Relaxed structures from a DFT study of the aqueous cleavage of the Ge-O bond of Ge(OH)3-OGe(OH)3 (a cluster model of GeO2) by water (helped by NH3); 3 further explicit waters

They can include metastable forms and fragments. Learned potentials proposed many of the starting structures.

The reactants' complex (2 Ge, 17 H, 1 N and 11 O atoms, singlet), relaxed in B3LYP-D4 in a continuum of water:
31
pbc="F F F"
O 1.36 0.846 0.022
Ge 0.171 1.35 1.168
O 0.823 2.667 2.189
O -1.337 1.998 0.461
O -0.303 0.033 2.302
Ge -0.332 -1.722 2.053
O 1.277 -2.413 2.306
O -1.022 -2.137 0.469
O -1.482 -2.459 3.183
O -2.637 -0.188 -0.628
N 0.839 1.938 -2.386
O 0.731 -1.386 -1.389
O 3.111 -0.805 1.146
O -1.19 0.01 -2.946
H -1.848 -0.059 -2.213
H 0.168 3.006 2.82
H -1.875 1.27 0.066
H 1.989 -1.834 1.911
H -0.356 -1.957 -0.26
H -1.248 -2.306 4.112
H -3.59 -0.336 -0.528
H -2.19 -0.941 -0.168
H 0.059 1.348 -2.74
H 1.633 1.884 -3.031
H 1.116 1.566 -1.419
H 0.13 -1.028 -2.075
H 0.533 2.913 -2.315
H 3.629 -0.304 1.793
H 2.498 -0.133 0.721
H 0.998 -0.58 -0.867
H -1.658 -0.239 -3.757

The products' complex (2 Ge, 17 H, 1 N and 11 O atoms, singlet), relaxed in B3LYP-D4 in a continuum of water:
31
pbc="F F F"
O 0.561 -1.928 -2.514
Ge 1.298 -1.502 -0.955
O 2.79 -2.492 -1.02
O 1.796 0.256 -1.042
O 0.34 -1.692 0.46
Ge -1.362 1.482 0.402
O -2.96 2.244 0.32
O -1.735 -0.208 0.758
O -0.416 2.276 1.675
O -1.601 -0.322 -2.936
N 1.255 -0.707 2.75
O 2.198 1.579 1.318
O -0.567 1.661 -1.187
O -3.403 -1.367 -1.089
H -0.244 -1.372 -2.698
H 3.243 -2.521 -0.162
H 2.406 0.437 -1.776
H -2.911 3.211 0.248
H -0.912 -0.809 0.619
H 0.554 2.093 1.574
H -2.311 -0.712 -2.375
H -1.291 0.448 -2.411
H 1.752 0.163 2.487
H 0.904 -1.165 1.836
H 0.462 -0.475 3.355
H 2.911 2.234 1.287
H 2.174 1.147 0.429
H 0.336 1.255 -1.179
H 1.888 -1.335 3.253
H -2.886 -0.946 -0.359
H -4.269 -0.932 -1.068

An intermediate (2 Ge, 17 H, 1 N and 11 O atoms, singlet), relaxed in B3LYP-D4 in a continuum of water:
31
pbc="F F F"
O 0.463 -1.143 2.892
Ge -0.723 -1.042 1.593
O -2.292 -1.403 2.355
O -0.33 -2.266 0.334
O -0.79 0.532 0.806
Ge -1.987 0.902 -0.637
O -1.341 2.595 -0.581
O -3.1 1.2 -2.12
O -3.36 0.38 0.455
O 2.923 -0.601 1.838
N 1.724 1.564 0.362
O 1.552 0.063 -2.06
O -1.115 -0.397 -1.608
O 2.385 -2.018 -0.391
H 1.387 -0.968 2.573
H -2.959 -0.898 1.837
H -0.614 -1.872 -0.524
H -1.723 3.109 -1.309
H -3.788 1.854 -1.925
H -4.188 0.327 -0.046
H 3.734 -0.859 2.301
H 2.866 -1.173 1.025
H 0.734 1.301 0.601
H 1.879 2.57 0.462
H 2.359 1.029 0.98
H 1.732 0.166 -3.006
H 0.575 -0.086 -1.982
H -1.58 -0.552 -2.446
H 1.88 1.261 -0.617
H 1.477 -2.256 -0.1
H 2.221 -1.318 -1.063
